Relaxed structures: R-3m KBiS2(10-14) on F-43m ZnTe(110)

3 cells of KBiS2(10-14) on 4 of ZnTe(110), with [20-2-1] along [1-10]; the film is strained by −1.2% and −1.7% in the plane and +0.7% along its normal. The learned potential PET-MAD placed the film on the substrate, for up to three pairs of terminations. DFT then relaxed up to 6 Å on each side of the interface, with the rest of the substrate held and the rest of the film rigid, and the same atoms of each slab alone.

The interface (21 Bi, 21 K, 42 S, 36 Te and 36 Zn atoms), relaxed in r2SCAN+rVV10:
156
Lattice="8.606 0 0 0 12.1707 0 0 0 51.84" pbc="T T F"
Te 2.148 4.4 6.589
Te 6.451 4.4 6.589
Te 2.148 10.485 6.589
Te 6.451 10.485 6.589
Zn 4.298 5.62 7.317
Zn 8.601 5.62 7.317
Zn 4.298 11.705 7.317
Zn 8.601 11.705 7.317
Zn 2.15 3.059 8.85
Zn 6.453 3.059 8.85
Zn 2.15 9.144 8.85
Zn 6.453 9.144 8.85
Te 4.3 1.528 8.954
Te 8.603 1.528 8.954
Te 4.3 7.613 8.954
Te 8.603 7.613 8.954
Te 2.152 4.547 11.058
Te 6.455 4.547 11.058
Zn 0.001 6.075 11.101
Zn 4.304 6.075 11.101
Te 2.152 10.633 11.058
Te 6.455 10.633 11.058
Zn 0.001 12.16 11.101
Zn 4.304 12.16 11.101
Te 0 1.521 13.224
Te 4.303 1.521 13.224
Zn 2.151 3.043 13.224
Zn 6.455 3.043 13.224
Te 0 7.607 13.224
Te 4.303 7.607 13.224
Zn 2.151 9.128 13.224
Zn 6.455 9.128 13.224
Zn 0 0 15.376
Zn 4.303 0 15.376
Te 2.151 4.564 15.376
Te 6.455 4.564 15.376
Zn 0 6.085 15.376
Zn 4.303 6.085 15.376
Te 2.151 10.649 15.376
Te 6.455 10.649 15.376
Te 0 1.521 17.527
Te 4.303 1.521 17.527
Zn 2.151 3.043 17.527
Zn 6.455 3.043 17.527
Te 0 7.607 17.527
Te 4.303 7.607 17.527
Zn 2.151 9.128 17.527
Zn 6.455 9.128 17.527
Te 6.446 4.625 19.624
Zn 8.605 12.114 19.633
Te 2.157 4.606 19.654
Zn 0.003 6.123 19.689
Te 2.17 10.62 19.688
Te 6.435 10.621 19.668
Zn 4.304 12.158 19.677
Zn 4.298 6.153 19.758
Te 8.583 1.559 21.696
Zn 2.192 2.963 21.696
Zn 6.4 3.053 21.698
Te 4.32 1.492 21.827
Te 8.6 7.734 21.817
Zn 2.266 9.132 21.875
Zn 6.334 9.17 21.867
Te 4.306 7.506 22.061
Zn 8.577 5.698 23.358
Zn 8.588 11.814 23.409
Te 2.092 4.388 23.894
Te 6.495 4.377 23.923
Te 2.196 10.69 24.013
Te 6.386 10.667 24.002
Zn 4.31 0.218 24.173
Zn 4.301 5.76 24.252
S 4.242 1.39 26.198
K 6.753 7.832 26.252
S 4.317 5.921 26.613
Bi 2.157 3.655 26.967
K 6.502 3.555 27.085
Bi 2.432 7.842 27.066
S 4.269 9.713 27.143
Bi 2.4 11.654 27.1
K 6.651 11.79 27.096
S 0.383 1.68 27.186
S 0.331 5.588 27.215
S 0.309 9.759 27.321
S 2.433 7.659 29.691
S 2.458 3.645 29.775
S 2.457 11.809 29.815
K 4.811 5.715 29.861
Bi 0.487 1.639 30.001
K 4.782 1.613 30.008
Bi 0.417 5.658 29.962
Bi 0.387 9.733 29.976
S 7.138 7.706 30.139
K 4.777 9.704 30.122
S 7.093 3.642 30.189
S 7.121 11.766 30.184
S 0.552 1.62 32.877
S 0.552 5.677 32.877
S 0.552 9.734 32.877
Bi 7.199 3.649 33.037
K 2.894 3.652 33.038
K 2.894 7.709 33.038
Bi 7.199 7.706 33.037
K 2.894 11.766 33.038
Bi 7.199 11.763 33.037
S 5.239 1.624 33.198
S 5.239 5.681 33.198
S 5.239 9.738 33.198
S 7.262 3.648 35.887
S 7.262 7.705 35.887
S 7.262 11.762 35.887
K 0.998 1.624 36.047
Bi 5.303 1.621 36.047
K 0.998 5.68 36.047
Bi 5.303 5.678 36.047
K 0.998 9.737 36.047
Bi 5.303 9.735 36.047
S 3.343 3.653 36.208
S 3.343 7.71 36.208
S 3.343 11.767 36.208
S 5.366 1.62 38.896
S 5.366 5.677 38.896
S 5.366 9.734 38.896
Bi 3.407 3.649 39.056
K 7.708 3.652 39.057
Bi 3.407 7.706 39.056
K 7.708 7.709 39.057
Bi 3.407 11.763 39.056
K 7.708 11.766 39.057
S 1.447 1.624 39.217
S 1.447 5.681 39.217
S 1.447 9.738 39.217
S 3.489 3.649 41.956
S 3.489 7.706 41.956
S 3.489 11.763 41.956
K 5.806 1.62 42.056
K 5.806 5.677 42.056
K 5.806 9.734 42.056
Bi 1.604 1.622 42.186
Bi 1.604 5.679 42.186
Bi 1.604 9.736 42.186
S 8.15 3.649 42.332
S 8.15 7.706 42.332
S 8.15 11.763 42.332
S 1.606 1.619 44.863
Bi 8.097 3.651 44.947
S 1.606 5.676 44.863
Bi 8.097 7.708 44.947
S 1.606 9.733 44.863
Bi 8.097 11.764 44.947
S 6.284 1.62 45.128
S 6.284 5.677 45.128
S 6.284 9.734 45.128
K 3.921 3.647 45.251
K 3.921 7.704 45.251
K 3.921 11.761 45.251

The strained slab of R-3m KBiS2(10-14) alone (21 Bi, 21 K and 42 S atoms), relaxed in r2SCAN+rVV10:
84
Lattice="8.606 0 0 0 12.1707 0 0 0 32" pbc="T T F"
K 6.665 3.649 6.812
K 6.665 7.706 6.812
K 6.665 11.763 6.812
S 4.291 1.621 6.928
S 4.291 5.678 6.928
S 4.291 9.735 6.928
Bi 2.473 3.651 7.126
Bi 2.473 7.708 7.126
Bi 2.473 11.765 7.126
S 0.375 1.621 7.197
S 0.375 5.678 7.197
S 0.375 9.735 7.197
S 2.43 3.65 9.738
S 2.43 7.707 9.738
S 2.43 11.764 9.738
Bi 0.367 1.622 9.882
Bi 0.367 5.679 9.882
Bi 0.367 9.736 9.882
K 4.769 1.621 9.994
K 4.769 5.678 9.994
K 4.769 9.735 9.994
S 7.088 3.65 10.092
S 7.088 7.707 10.092
S 7.088 11.764 10.092
S 0.525 1.621 12.832
S 0.525 5.678 12.832
S 0.525 9.735 12.832
K 2.867 3.653 12.993
Bi 7.172 3.651 12.992
K 2.867 7.71 12.993
Bi 7.172 7.708 12.992
K 2.867 11.767 12.993
Bi 7.172 11.764 12.992
S 5.212 1.626 13.154
S 5.212 5.683 13.154
S 5.212 9.74 13.154
S 7.235 3.65 15.842
S 7.235 7.707 15.842
S 7.235 11.764 15.842
K 0.971 1.625 16.003
Bi 5.276 1.622 16.002
K 0.971 5.682 16.003
Bi 5.276 5.679 16.002
K 0.971 9.739 16.003
Bi 5.276 9.736 16.002
S 3.316 3.654 16.163
S 3.316 7.711 16.163
S 3.316 11.768 16.163
S 5.339 1.621 18.852
S 5.339 5.678 18.852
S 5.339 9.735 18.852
Bi 3.38 3.651 19.012
K 7.681 3.653 19.012
Bi 3.38 7.708 19.012
K 7.681 7.71 19.012
Bi 3.38 11.764 19.012
K 7.681 11.767 19.012
S 1.42 1.626 19.173
S 1.42 5.683 19.173
S 1.42 9.74 19.173
S 3.462 3.65 21.911
S 3.462 7.707 21.911
S 3.462 11.764 21.911
K 5.779 1.622 22.012
K 5.779 5.679 22.012
K 5.779 9.736 22.012
Bi 1.577 1.623 22.141
Bi 1.577 5.68 22.141
Bi 1.577 9.737 22.141
S 8.123 3.651 22.287
S 8.123 7.707 22.287
S 8.123 11.764 22.287
S 1.579 1.621 24.819
S 1.579 5.678 24.819
S 1.579 9.735 24.819
Bi 8.069 3.652 24.902
Bi 8.069 7.709 24.902
Bi 8.069 11.766 24.902
S 6.257 1.621 25.083
S 6.257 5.678 25.083
S 6.257 9.735 25.083
K 3.894 3.648 25.206
K 3.894 7.705 25.206
K 3.894 11.762 25.206
